Relaxed point defects in YMg2 (P63/mmc)

Each is one defect in a periodic cell, named by the atoms that it adds and removes. Nearby atoms may have rearranged, and its site needn't be the most stable one. Unless it was free, the lattice is the bulk crystal's, which may come from another functional.

One interstitial H atom (HMg8Y4), relaxed in r2SCAN with the lattice free:
13
Lattice="-3.0335 -5.2719 0.0338 -6.067 0 0 0 0.0643 -9.7847" pbc="T T T"
Y -3.034 -1.644 -9.102
H -6.068 -4.794 -8.723
Mg -7.552 -4.345 -7.327
Mg -4.583 -4.345 -7.327
Mg -6.068 -1.741 -7.331
Y -3.034 -1.789 -5.46
Mg -6.068 -0.007 -4.885
Y -6.068 -3.531 -4.301
Mg -3.034 -3.477 -2.403
Mg -4.511 -0.902 -2.447
Mg -1.557 -0.902 -2.447
Y -6.068 -3.505 -0.605
Mg -6.068 -0.014 -0.029
